Relaxed structures from a DFT study of these cases:
- the reaction N-H* + Si(nPr)Cl3 → N-Si(nPr)Cl2* + HCl (Si(nPr)Cl3 = trichloro(propyl)silane) on amorphous Si3N4 with 4.3 NH2 and 4.3 NH per nm²
- trichloro(propyl)silane adsorbed on amorphous Si3N4 with 4.3 NH2 and 4.3 NH per nm²

They can include metastable forms and reference structures, such as a clean host or a free molecule. Learned potentials proposed many of the starting structures, and made any amorphous part.

A slab (C3Cl2H34N46Si32), relaxed in r2SCAN+rVV10 with the first 39 atoms held:
117
Lattice="10.7284 0 0 0.5929 10.8538 0 0 0 30" pbc="T T F"
H 2.188 4.547 6
H 5.754 2.33 6.18
H 10.494 4.26 6.169
H 3.997 7.335 6.398
H 6.981 8.052 6.418
H 3.483 2.948 6.589
H 6.258 10.457 6.727
H 5.228 4.858 6.786
Si 1.007 4.578 6.898
H 1.956 8.568 7.009
H 10.335 1.802 7.178
N 3.734 6.919 7.282
Si 5.192 1.868 7.478
N 3.711 2.662 7.536
N 8.811 6.255 7.483
H 2.967 10.382 7.474
N 5.474 0.144 7.553
H 8.732 0.884 7.606
H 11.187 8.916 7.608
N 0.959 6.191 7.706
Si 7.428 7.49 7.714
N 8.138 0.096 7.828
Si 4.791 5.75 7.882
Si 2.231 7.385 7.867
N 10.335 8.554 8.019
N 1.193 3.546 8.276
Si 10.277 6.88 8.401
N 3.258 10.443 8.433
Si 10.619 2.415 8.501
N 6.178 6.616 8.522
Si 6.696 0.455 8.708
N 6.376 2.136 8.84
Si 2.89 3.427 8.774
Si 9.291 9.658 8.783
Si 8.696 4.95 8.914
N 7.897 8.588 8.904
N 9.094 3.269 8.985
N 3.942 4.813 9.137
N 2.371 7.853 9.543
N 0.545 1.135 9.546
Si 2.266 0.796 9.616
Si 3.489 9.26 9.629
Si 7.494 3.031 9.84
N 9.8 5.965 9.785
N 7.276 4.743 9.893
N 3.06 2.274 10.018
N 4.983 8.624 9.997
Si 6.64 8.919 10.042
Si 6.425 6.203 10.216
N 7.103 10.533 10.342
N 9.647 10.531 10.305
Si 3.922 5.093 10.823
N 3.439 10.562 10.803
Si 10.528 0.274 10.882
Si 1.972 7.07 11.106
N 7.031 7.593 11.109
N 5.012 6.283 11.237
N 2.304 5.341 11.299
Si 10.034 5.759 11.443
N 7.786 2.467 11.461
Si 8.431 10.345 11.502
Si 3.649 2.452 11.643
N 4.642 3.789 11.604
Si 4.709 7.942 11.617
N 0.976 9.695 11.599
N 10.528 4.13 11.824
N 0.387 7.06 11.756
N 3.039 8 12.135
N 4.742 1.272 12.246
N 10.487 1.38 12.233
Si 9.429 2.783 12.27
N 8.974 8.871 12.347
Si 4.389 10.704 12.259
Si 1.441 4.256 12.4
Si 10.648 8.591 12.412
H 5.063 4.06 12.484
N 8.736 6.039 12.521
Si 7.93 7.528 12.549
Si 6.453 1.774 12.552
N 2.231 2.718 12.649
N 5.266 9.276 12.588
Si 2.152 9.373 12.834
N 7.391 0.388 12.891
Si 1.252 1.376 13.233
H 8.585 5.326 13.228
N 2.957 10.838 13.305
H 5.806 9.132 13.436
H 7.869 10.678 13.721
N 6.225 2.794 13.902
N 9.024 3.246 13.893
H 0.793 5.842 13.948
N 0.863 8.825 13.863
N 1.358 4.997 13.993
H 6.844 3.556 14.131
N 7.102 7.727 14.057
H 5.316 2.876 14.326
H 8.521 2.563 14.446
H 9.861 3.511 14.406
H 6.436 7.026 14.357
Cl 4.366 5.652 14.593
H 0.969 8.181 14.632
N 0.655 1.605 14.829
H 7.721 7.937 14.83
H 10.458 1.215 14.948
Si 2.472 5.082 15.264
H 1.253 1.212 15.544
H 2.934 2.744 15.649
C 2.793 3.597 16.324
Cl 1.833 6.623 16.494
H 3.759 3.765 16.814
H 0.755 3.169 16.882
C 1.722 3.289 17.375
H 2.156 1.16 17.534
H 1.629 4.142 18.052
C 2.055 2.038 18.178
H 3.003 2.156 18.708
H 1.282 1.821 18.917

A slab (C3Cl3H35N46Si32), relaxed in r2SCAN+rVV10 with the first 39 atoms held:
119
Lattice="10.7284 0 0 0.5929 10.8538 0 0 0 30" pbc="T T F"
H 2.188 4.547 6
H 5.754 2.33 6.18
H 10.494 4.261 6.169
H 3.997 7.335 6.398
H 6.981 8.052 6.417
H 3.483 2.948 6.589
H 6.258 10.457 6.727
H 5.228 4.859 6.786
Si 1.007 4.577 6.898
H 1.956 8.568 7.009
H 10.335 1.802 7.178
N 3.734 6.919 7.282
Si 5.192 1.868 7.478
N 3.711 2.662 7.536
N 8.811 6.255 7.483
H 2.967 10.382 7.474
N 5.474 0.144 7.553
H 8.732 0.884 7.606
H 11.187 8.916 7.608
N 0.959 6.191 7.706
Si 7.428 7.49 7.714
N 8.138 0.096 7.828
Si 4.791 5.75 7.882
Si 2.231 7.385 7.867
N 10.335 8.554 8.019
N 1.193 3.546 8.275
Si 10.277 6.88 8.401
N 3.258 10.443 8.433
Si 10.619 2.415 8.501
N 6.178 6.616 8.522
Si 6.697 0.455 8.707
N 6.376 2.136 8.839
Si 2.889 3.427 8.774
Si 9.291 9.658 8.783
Si 8.696 4.95 8.914
N 7.897 8.588 8.904
N 9.094 3.269 8.985
N 3.942 4.813 9.137
N 2.371 7.853 9.543
Si 2.251 0.791 9.619
N 0.53 1.131 9.568
Si 3.487 9.26 9.63
Si 7.493 3.033 9.842
N 9.805 5.953 9.789
N 7.273 4.744 9.886
N 3.075 2.253 9.989
N 4.984 8.638 9.997
Si 6.642 8.923 10.04
Si 6.43 6.204 10.218
N 7.108 10.536 10.345
N 9.655 10.491 10.328
Si 3.926 5.095 10.822
N 3.392 10.548 10.823
Si 10.51 0.287 10.92
Si 1.965 7.057 11.078
N 7.026 7.602 11.11
N 5.016 6.284 11.241
N 2.301 5.347 11.276
N 7.777 2.475 11.462
Si 10.024 5.752 11.459
Si 8.417 10.333 11.522
Si 3.649 2.452 11.613
N 4.637 3.79 11.59
Si 4.724 7.945 11.611
N 11.099 7.086 11.707
N 0.928 9.721 11.734
N 10.522 4.136 11.881
N 3.038 7.986 12.098
N 4.73 1.27 12.23
N 10.469 1.381 12.272
Si 9.414 2.789 12.3
Si 4.367 10.715 12.277
Si 1.461 4.281 12.411
Si 10.605 8.56 12.404
N 8.95 8.86 12.391
Si 6.441 1.774 12.549
H 5.098 3.998 12.473
N 8.699 6.026 12.504
N 2.222 2.707 12.564
Si 7.894 7.513 12.576
N 5.24 9.284 12.592
Si 2.208 9.35 12.808
N 7.355 0.376 12.889
Si 1.257 1.432 13.237
H 8.616 5.362 13.267
N 2.915 10.834 13.335
H 5.679 9.108 13.49
N 6.169 2.877 13.826
H 8.057 10.778 13.786
N 8.973 3.185 13.931
N 1.495 5.138 13.913
H 1.311 7.498 13.919
N 0.99 8.48 13.916
N 7.032 7.667 14.049
H 6.92 3.435 14.203
H 2.377 5.572 14.169
H 8.557 2.406 14.434
H 6.465 6.917 14.421
H 5.418 2.7 14.475
H 9.815 3.414 14.452
H 1.156 4.624 14.719
N 0.776 1.944 14.805
H 7.51 8.152 14.795
H 10.019 6.411 15.042
H 10.779 1.368 15.223
H 1.548 1.952 15.462
Cl 9.846 9.995 15.533
Cl 3.126 7.774 15.584
Si 1.006 8.762 15.735
C 9.798 6.649 16.089
H 8.937 7.318 16.082
H 8.57 4.878 16.373
C 10.983 7.372 16.732
H 10.267 4.65 16.803
C 9.438 5.364 16.825
Cl 1.888 10.28 16.854
H 1.055 6.663 16.953
H 10.674 7.811 17.687
H 9.207 5.564 17.873
